Relaxed surfaces of In2S3 (Pbcn)

Miller indices refer to the conventional cell with roughly a = 9.6 Å, b = 6.6 Å, c = 6.7 Å. A slab's termination, or an adsorbate's site, needn't be the most stable one. Unless it was free, the lattice is the bulk crystal's, which may come from another functional.

A (211) slab (32 In and 48 S atoms), relaxed in r2SCAN+rVV10 with the first 32 atoms held:
80
Lattice="9.4271 0 0 -0.2441 13.4682 0 0 0 27.7146" pbc="T T F"
S 5.707 9.332 11.49
S 0.995 11.387 11.47
In 3.416 10.39 11.982
In 8.108 10.374 11.998
In 1.22 0.42 12.143
In 5.956 0.436 12.126
In 3.86 3.437 12.206
In 8.551 3.421 12.222
In 1.42 6.935 12.366
In 6.155 6.951 12.35
S 3.841 5.938 12.879
S 8.555 7.993 12.858
S 8.247 0.95 13.173
S 1.545 2.929 13.23
S 4.686 12.013 13.552
S 7.281 5.024 13.812
S 2.39 9.004 13.903
S 4.986 2.015 14.163
S 8.126 11.099 14.485
S 1.424 13.078 14.541
S 5.83 8.09 14.836
S 1.116 6.035 14.857
In 8.252 7.093 15.348
In 3.516 7.077 15.364
In 1.12 10.607 15.493
In 5.812 10.592 15.509
In 3.96 0.124 15.588
In 8.695 0.139 15.572
In 6.255 3.638 15.733
In 1.564 3.654 15.717
S 8.676 2.641 16.245
S 3.964 4.696 16.224
S 2.416 1.627 7.077
S 4.652 8.102 7.311
S 1.364 5.82 7.418
S -0.207 12.156 7.41
S 8.045 4.165 7.673
S 6.022 1.075 7.872
In 1.381 3.41 8.382
In 3.71 0.305 8.645
In 3.273 6.691 8.744
In 6.012 3.436 8.797
In 8.154 0.108 8.857
In 8.773 6.227 8.967
In 1.031 10.788 8.971
In 6.146 8.639 9.086
S 3.479 11.325 9.127
S 8.64 8.826 9.182
S 3.659 4.246 9.536
S 6.386 6.215 9.985
S 0.154 1.786 10.145
S 2.354 8.327 10.438
S 6.822 12.183 10.591
S 0.496 5.106 10.896
S 3.574 0.96 11.144
S 6.281 2.899 11.224
S 3.39 11.129 16.491
S 6.098 13.068 16.571
S 9.176 8.922 16.819
S 2.849 1.846 17.124
S 7.318 5.701 17.276
S 0.09 12.242 17.57
S 3.286 7.814 17.729
S 6.013 9.782 18.179
S 1.031 5.202 18.533
S 6.193 2.704 18.587
In 3.526 5.389 18.629
In 8.64 3.24 18.743
In 0.898 7.801 18.748
In 1.762 0.452 18.857
In 3.659 10.592 18.917
In 6.398 7.337 18.971
In 6.205 0.255 19.069
In 8.29 10.618 19.332
S 3.649 12.953 19.843
S 1.626 9.863 20.042
S 0.451 1.872 20.304
S 8.308 8.208 20.297
S 5.019 5.926 20.404
S 7.256 12.402 20.638

A (121) slab (32 In and 48 S atoms), relaxed in r2SCAN+rVV10:
80
Lattice="11.7545 0 0 -3.9981 12.8634 0 0 0 25.1618" pbc="T T F"
S 10.515 2.056 7.235
S 5.228 10.467 7.311
S 8.529 9.318 7.524
S 3.477 6.834 7.913
S 2.953 2.712 7.962
S 6.343 2.716 8.023
S 0.748 12.113 8.045
In 6.601 12.532 8.024
In 9.265 7.112 8.312
In 3.116 11.44 8.394
In 4.496 4.676 8.459
S -2.727 12.566 8.512
S 6.843 6.373 8.59
S -0.12 8.019 8.652
In -1.187 10.361 8.714
In 0.641 3.127 8.805
S -1.504 4.848 8.937
In 8.674 2.744 9.02
In 6.396 8.893 9.078
S 8.662 0.192 9.559
In 4.753 1.405 9.589
In 2.833 7.329 10.224
S 2.982 9.988 10.345
S 1.533 5.047 10.586
S -0.452 1.908 10.724
In -0.614 6.52 10.844
S 4.946 4.05 10.864
S 6.917 10.648 10.958
In -3.009 12.719 11.048
S 8.756 7.525 11.088
S -1.201 10.731 11.207
In 6.893 5.682 11.274
S 5.128 7.629 11.284
S 3.039 1.38 11.526
S 8.234 3.404 11.502
S 6.24 0.127 11.692
In 4.659 11.581 11.824
S 1.04 8.069 12.064
In 1.227 10.623 12.226
In 2.956 3.947 12.433
In -2.956 9.513 12.729
In 10.528 2.836 12.936
S -1.04 5.391 13.098
In 7.095 1.879 13.337
S 9.513 0.469 13.47
S -3.039 12.08 13.635
S 3.52 10.056 13.66
S 6.627 5.83 13.877
In 4.861 7.778 13.887
S 1.201 2.728 13.955
In 3.009 0.741 14.114
S 2.998 5.935 14.073
S 4.838 2.812 14.203
In 0.614 6.939 14.318
S 6.808 9.409 14.298
S 0.452 11.551 14.438
S -1.533 8.413 14.575
S 8.773 3.472 14.817
In 8.921 6.131 14.938
S 7.091 0.404 15.602
In 7.001 12.055 15.572
In 5.359 4.567 16.084
In 3.08 10.716 16.141
S 1.504 8.611 16.224
In 1.187 3.099 16.448
In -0.641 10.333 16.357
S 0.12 5.441 16.509
S 2.727 0.894 16.649
S 4.911 7.086 16.572
In 7.258 8.784 16.703
In 8.638 2.02 16.768
In 2.49 6.348 16.85
In 5.153 0.928 17.138
S 11.006 1.347 17.117
S 5.412 10.743 17.139
S 8.277 6.625 17.249
S -2.953 10.747 17.2
S 3.226 4.142 17.638
S 6.527 2.993 17.85
S 1.239 11.404 17.927

A (023) slab (48 In and 72 S atoms), relaxed in r2SCAN+rVV10 with the first 44 atoms held:
120
Lattice="9.622 0 0 0 23.9146 0 0 0 25.1322" pbc="T T F"
In 5.91 6.927 10.532
In 8.523 18.884 10.532
In 1.099 6.648 10.885
In 3.712 18.605 10.885
S 0 4.222 10.999
S 4.811 16.18 10.999
In 5.91 2.28 11.443
In 8.523 14.237 11.443
S 1.454 9.131 11.494
S 3.357 21.088 11.494
S 3.357 3.3 11.595
S 1.454 15.257 11.595
S 8.168 1.032 11.679
S 6.265 12.99 11.679
In 1.099 2.053 11.832
S 8.168 7.159 11.781
In 3.712 14.01 11.832
S 6.265 19.116 11.781
S 4.811 0.11 12.276
S 0 12.067 12.276
In 8.523 9.642 12.39
In 5.91 21.599 12.39
In 3.712 9.363 12.742
In 1.099 21.32 12.742
S 4.811 6.937 12.856
S 0 18.895 12.856
In 8.523 4.995 13.301
In 5.91 16.952 13.301
S 3.357 11.846 13.352
S 1.454 23.803 13.352
S 6.265 3.747 13.537
S 1.454 6.015 13.453
S 8.168 15.705 13.537
S 3.357 17.972 13.453
S 6.265 9.874 13.638
S 8.168 21.831 13.638
In 3.712 4.767 13.689
In 1.099 16.725 13.689
S 0 2.825 14.133
S 4.811 14.782 14.133
In 8.523 0.4 14.247
In 5.91 12.357 14.247
In 3.712 0.12 14.6
In 1.099 12.078 14.6
S 2.244 3.418 7.137
S 2.567 15.375 7.137
S 4.729 10.958 7.218
S 0.082 22.915 7.218
In 1.108 1.34 7.593
In 3.703 13.297 7.593
S 8.32 1.956 7.916
S 1.262 9.666 7.87
S 6.112 13.913 7.916
S 3.549 21.623 7.87
S 6.148 7.557 7.979
S 8.285 19.514 7.979
S 0.075 6.275 8.262
In 8.49 8.395 8.324
S 4.736 18.233 8.262
In 5.943 20.353 8.324
In 3.661 8.854 8.4
In 1.15 20.811 8.4
In 8.413 4.227 8.815
In 6.02 16.184 8.815
S 5.062 1.519 9.069
In 3.724 3.728 9.061
S 9.371 13.476 9.069
In 1.087 15.685 9.061
S 3.303 6.407 9.54
In 5.839 11.646 9.49
S 1.508 18.364 9.54
In 8.594 23.603 9.49
In 0.901 11.331 9.825
In 3.91 23.288 9.825
S 1.584 0.504 9.92
S 6.168 4.472 9.905
S 8.077 10.324 9.852
S 3.227 12.461 9.92
S 8.265 16.429 9.905
S 6.356 22.281 9.852
S 4.885 9.448 10.517
S 9.548 21.406 10.517
S 0.074 9.556 14.616
S 4.737 21.514 14.616
S 3.454 2.576 15.228
S 8.038 6.544 15.213
S 1.357 14.533 15.228
S 6.395 18.501 15.213
In 5.712 7.674 15.307
S 3.266 8.681 15.28
In 8.721 19.631 15.307
S 1.545 20.638 15.28
S 6.319 0.64 15.593
In 1.028 7.359 15.642
S 8.114 12.598 15.593
In 3.783 19.316 15.642
In 5.898 3.32 16.071
S 4.56 5.528 16.063
In 8.535 15.277 16.071
S 0.251 17.485 16.063
In 1.209 2.82 16.317
In 3.602 14.778 16.317
In 8.472 10.15 16.732
In 5.961 22.108 16.732
In 3.679 10.609 16.808
In 1.132 22.567 16.808
S 9.547 0.772 16.87
S 4.886 12.729 16.87
S 1.302 5.091 17.216
S 1.337 11.448 17.153
S 3.509 17.049 17.216
S 3.474 23.405 17.153
S 6.073 9.339 17.262
S 8.36 21.296 17.262
In 8.514 5.708 17.539
In 5.919 17.665 17.539
S 9.54 8.047 17.915
S 4.893 20.004 17.915
S 7.378 3.629 17.996
S 7.055 15.587 17.996

A (100) slab (16 In and 24 S atoms), relaxed in r2SCAN+rVV10:
40
Lattice="6.5791 0 0 0 6.7518 0 0 0 31.68" pbc="T T F"
S 5.723 2.535 7.068
S 0.856 5.911 7.068
In 5.307 0.17 7.813
In 1.272 3.546 7.813
S 2.899 1.788 8.45
S 3.68 5.164 8.45
In 4.828 3.188 9.587
In 1.751 6.563 9.587
S 5.924 0.806 10.198
S 0.655 4.182 10.198
S 2.561 0.671 11.918
S 4.018 4.047 11.918
In 1.647 3.136 12.352
In 4.932 6.512 12.352
S 6.277 1.681 13.456
S 0.302 5.056 13.456
In 1.62 0.215 14.533
In 4.959 3.591 14.533
S 2.574 2.689 14.877
S 4.005 6.065 14.877
S 5.864 2.689 16.803
S 0.715 6.065 16.803
In 4.91 0.215 17.147
In 1.669 3.591 17.147
S 2.987 1.681 18.224
S 3.592 5.056 18.224
In 4.937 3.136 19.329
In 1.642 6.512 19.329
S 5.85 0.671 19.762
S 0.729 4.047 19.762
S 2.635 0.806 21.482
S 3.944 4.182 21.482
In 1.538 3.188 22.093
In 5.041 6.563 22.093
S 6.189 1.788 23.23
S 0.39 5.164 23.23
In 2.018 0.17 23.867
In 4.562 3.546 23.867
S 2.433 2.535 24.612
S 4.146 5.911 24.612

A (412) slab (48 In and 72 S atoms), relaxed in r2SCAN+rVV10 with the first 44 atoms held:
120
Lattice="14.7894 0 0 -6.1647 15.3923 0 0 0 25.7813" pbc="T T F"
In -1.502 13.46 10.745
S 6.898 7.297 10.925
S -1.045 7.077 11.101
In 7.356 0.914 11.282
S 9.896 1.364 11.375
In 5.843 4.903 11.434
In 4.507 8.31 11.522
S 10.665 8.825 11.563
In 2.937 12.276 11.692
S 1.197 0.842 11.793
S 12.823 3.726 11.922
S 0.889 13.821 11.864
S 1.967 8.303 11.981
S 7.735 13.601 12.04
S -1.197 11.188 12.11
In 5.687 15.146 12.211
S 4.124 3.204 12.341
In 10.283 3.719 12.382
In 8.946 7.127 12.47
S 4.893 10.666 12.529
In 7.433 11.115 12.622
S 1.045 4.952 12.803
S 7.891 4.733 12.979
In -4.662 13.962 13.159
In -0.011 2.559 13.311
S -2.122 14.412 13.253
In -1.347 5.966 13.4
S 4.812 6.481 13.441
In -2.916 9.932 13.57
S 9.825 11.476 13.741
S 3.968 13.89 13.671
S 6.969 1.382 13.8
S 10.902 5.959 13.859
S 1.882 11.257 13.917
S 7.739 8.843 13.988
In -0.166 12.801 14.089
S 13.06 0.86 14.218
In 4.429 1.375 14.259
In 3.093 4.782 14.347
S -0.96 8.321 14.406
In 1.58 8.771 14.5
S 9.981 2.608 14.68
S 2.038 2.388 14.856
In 4.274 11.618 15.037
S 5.527 2.046 6.409
S 2.516 11.414 6.443
S 10.175 2.415 7.201
S 7.566 5.596 7.255
S 8.258 13.648 7.836
In 4.961 0.31 7.979
In 5.98 3.756 8.027
S 12.126 5.257 7.964
In 2.739 9.594 8.035
S 2.408 1.079 8.149
S 9.616 8.57 8.06
In 1.415 12.881 8.054
S -1.103 13.195 8.155
In 9.556 4.417 8.394
S 0.999 7.893 8.546
In 7.35 7.761 8.564
S 1.857 15.208 8.682
S -2.177 9.684 8.763
In 10.405 0.735 8.932
S 4.837 8.649 8.939
S 0.884 4.024 9.222
In 13.23 3.534 9.438
S 4.158 4.813 9.446
In 11.723 7.318 9.4
In -5.312 15.046 9.422
In 6.956 12.804 9.632
S 12.899 1.038 9.658
In 10.325 10.523 9.678
S 1.728 11.096 9.874
S 7.406 3.231 10.003
S 4.675 13.621 10.118
In 2.84 2.556 10.173
S 7.769 10.543 10.199
S 4.909 0.699 10.429
In -0.217 9.424 10.369
In 1.24 6.173 10.463
S -3.999 12.99 10.514
S 10.051 5.604 10.563
S -1.116 4.081 15.218
In 7.696 3.512 15.318
S 6.77 12.088 15.267
In 9.153 0.261 15.412
S 4.026 8.986 15.352
In 6.096 7.129 15.608
S -4.998 14.535 15.582
S -1.904 11.457 15.664
S 1.53 6.454 15.778
S 1.043 13.981 15.907
S 10.826 8.647 16.123
In -4.184 12.274 16.15
In 7.236 14.555 16.103
S 4.777 4.873 16.335
In 10.496 6.151 16.343
In 12.002 2.367 16.382
In 8.083 10.031 16.36
S 8.052 5.661 16.559
S 4.099 1.036 16.843
In -1.469 8.951 16.849
S 11.113 0.002 17.018
S 0.914 9.869 17.099
S 7.937 1.792 17.236
In 1.586 1.924 17.217
In -0.62 5.269 17.387
S 6.528 8.607 17.633
S 3.874 11.883 17.626
In 6.197 0.091 17.746
S 14.109 1.115 17.721
In 1.356 12.196 17.727
S 11.599 4.429 17.818
In 2.956 5.929 17.754
In 3.975 9.375 17.802
S 9.303 11.43 17.946
S 1.37 4.089 18.526
S -1.239 7.271 18.581
S 0.255 13.663 19.338
S 3.409 7.639 19.372

A (212) slab (40 In and 60 S atoms), relaxed in r2SCAN+rVV10 with the first 36 atoms held:
100
Lattice="11.7545 0 0 3.8782 14.2718 0 0 0 27.3177" pbc="T T F"
In 12.725 5.63 11.341
S 6.299 6.392 11.841
S 4.74 9.848 12.106
S 12.951 9.853 12.096
In 4.967 12.419 12.167
S 6.907 3.106 12.266
In 7.105 8.805 12.276
S 4.36 0.607 12.408
S 11.393 13.309 12.362
In 8.647 5.112 12.493
S 8.846 10.81 12.504
In 10.786 1.498 12.603
S 2.801 4.064 12.674
S 11.012 4.068 12.663
S 9.454 7.525 12.929
In 3.028 8.287 13.429
In 5.166 4.673 13.538
S 14.723 13.275 13.539
In 6.708 1.038 13.78
S 12.784 6.707 13.778
In 12.725 11.696 13.889
S 6.299 12.458 14.389
S 9.073 1.647 14.644
S 0.862 1.642 14.654
In 12.843 4.213 14.715
In 3.227 0.599 14.824
S 6.907 9.172 14.813
S 7.515 5.103 14.909
S 4.36 6.673 14.956
In 8.647 11.177 15.041
S 4.968 2.604 15.052
In 10.786 7.563 15.151
S 2.801 10.13 15.222
S 11.012 10.134 15.211
S 9.454 13.59 15.477
In 10.904 0.081 15.976
S 10.064 6.208 6.776
S 10.711 1.87 6.936
S 2.441 5.953 7.02
S 6.099 6.116 7.181
S 12.612 9.539 7.652
In 10.354 4.017 7.93
In 12.124 7.218 7.896
In 2.656 3.686 7.976
S 4.334 9.325 8.06
S 2.605 1.261 8.311
In 8.082 6.658 8.41
In 4.302 6.804 8.647
In 11.818 1.164 9.028
S 6.389 0.345 9.112
S 12.382 3.905 9.49
In 6.019 10.159 9.505
S 10.588 11.381 9.516
S 4.586 3.908 9.628
In 14.069 9.868 9.602
S 8.578 4.523 9.656
S 8.07 8.786 9.732
In 6.882 2.618 9.821
S 14.623 12.327 9.81
In 12.351 13.324 10.015
S 11.03 7.101 10.134
S 6.547 12.435 10.094
S 9.54 1.393 10.403
S 2.884 7.305 10.668
In 3.168 2.147 10.857
In 9.048 12.841 10.918
In 10.606 9.414 11.169
S 1.062 0.735 11.32
S 10.813 4.976 15.998
In 5.146 10.568 16.149
In 6.704 7.142 16.399
In 8.706 3.564 16.46
S 12.868 12.678 16.65
S 2.334 4.317 16.914
S 9.205 7.547 17.223
S 4.723 12.882 17.183
In 3.401 6.659 17.303
In 4.992 3.092 17.497
S 12.885 7.656 17.507
S 7.683 11.197 17.585
S 3.296 1.188 17.662
S 7.289 1.803 17.69
In 13.438 10.114 17.716
S 11.247 1.805 17.827
S 5.165 8.601 17.801
In 9.734 9.824 17.813
S 5.486 5.366 18.205
In 11.811 4.547 18.289
In 11.45 13.178 18.671
In 7.67 13.325 18.907
S 9.269 4.449 19.006
In 9.219 2.025 19.341
S 11.419 10.657 19.257
In 1.52 1.694 19.388
In 3.629 12.764 19.421
S 3.141 10.443 19.666
S 9.653 13.867 20.137
S 13.311 14.029 20.297
S 1.164 3.841 20.382
S 5.688 13.774 20.541

A (101) slab (16 In and 24 S atoms), relaxed in r2SCAN+rVV10 with the first 16 atoms held:
40
Lattice="6.5791 0 0 0 11.7545 0 0 0 24.8288" pbc="T T F"
In 1.629 3.107 10.466
S 0.733 0.742 11.027
S 6.271 4.848 11.033
S 0.733 8.953 11.038
S 3.598 10.725 11.033
In 1.629 6.588 11.599
In 4.919 0.969 11.967
S 4.022 7.395 12.132
S 2.557 4.24 12.697
In 1.661 10.666 12.862
In 4.95 5.046 13.23
S 2.981 0.91 13.796
S 5.846 2.681 13.79
S 0.308 6.787 13.796
S 5.846 10.892 13.802
In 4.95 8.527 14.363
S 2.702 1.035 7.229
S 6.553 3.102 7.861
S 3.058 9.148 7.916
In 4.953 1.19 8.099
S 5.707 7.145 8.078
S 6.071 10.724 8.135
In 1.456 7.536 8.515
In 5.063 4.796 8.881
In 1.856 11.213 8.9
S 2.582 5.397 9.219
In 4.963 8.958 9.85
S 4.051 2.465 10.173
S 2.528 9.169 14.656
In 1.616 2.677 14.979
S 3.997 6.238 15.61
In 4.723 0.422 15.929
In 1.516 6.838 15.948
In 5.123 4.099 16.314
S 0.508 0.91 16.693
In 1.626 10.444 16.73
S 0.872 4.489 16.751
S 3.521 2.486 16.913
S 0.026 8.533 16.968
S 3.877 10.599 17.6

A (021) slab (32 In and 48 S atoms), relaxed in r2SCAN+rVV10:
80
Lattice="9.622 0 0 0 15.021 0 0 0 26.3371" pbc="T T F"
S 4.905 6.24 8.014
S 9.528 13.751 8.014
S 8.45 3.157 8.093
S 5.983 10.667 8.093
In 6.373 4.338 8.22
S 8.452 6.986 8.198
In 8.06 11.849 8.22
S 5.98 14.497 8.198
In 8.146 0.677 8.797
S 1.664 5.312 8.827
In 6.287 8.187 8.797
S 3.147 12.823 8.827
S 4.705 2.749 9.134
S 0.106 10.26 9.134
In 3.558 0.283 9.174
S 1.452 1.562 9.158
In 1.253 7.794 9.174
S 3.359 9.072 9.158
In 9.01 5.174 10.015
In 5.423 12.685 10.015
In 3.7 4.951 10.216
In 1.111 12.461 10.216
S 6.412 4.853 11.118
S 8.021 12.364 11.118
S 8.075 1.104 11.242
S 6.358 8.615 11.242
S 0.075 7.446 11.398
S 4.736 14.957 11.398
In 1.153 1.82 11.621
In 5.785 2.31 11.585
In 3.658 9.331 11.621
In 8.648 9.821 11.585
S 0.083 4.083 12.148
S 3.466 6.727 12.08
S 4.728 11.593 12.148
S 1.344 14.238 12.08
S 3.362 3.096 12.211
S 1.448 10.606 12.211
In 6.049 6.696 12.981
In 8.384 14.206 12.981
In 1.238 6.271 13.356
In 3.573 13.782 13.356
S 6.259 2.361 14.126
S 8.173 9.871 14.126
S 9.539 1.374 14.189
S 4.893 8.885 14.189
S 8.277 6.24 14.257
S 6.155 13.75 14.257
In 8.469 3.636 14.716
In 5.964 11.147 14.716
In 3.837 3.147 14.752
In 0.974 10.657 14.752
S 4.886 5.521 14.939
S 9.547 13.031 14.939
S 1.547 4.353 15.095
S 3.264 11.863 15.095
S 3.21 0.603 15.219
S 1.601 8.114 15.219
In 5.922 0.506 16.121
In 8.511 8.016 16.121
In 0.612 0.283 16.322
In 4.199 7.793 16.322
S 4.917 2.708 17.204
S 8.17 3.895 17.179
In 6.064 5.174 17.163
S 9.516 10.218 17.204
S 6.263 11.406 17.179
In 8.369 12.684 17.163
S 7.958 0.145 17.51
In 1.476 4.78 17.54
S 6.475 7.655 17.51
In 3.335 12.291 17.54
In 3.249 1.118 18.117
S 3.641 5.981 18.14
In 1.562 8.629 18.117
S 1.169 13.492 18.14
S 1.172 2.3 18.244
S 3.639 9.81 18.244
S 0.094 6.727 18.323
S 4.717 14.238 18.323
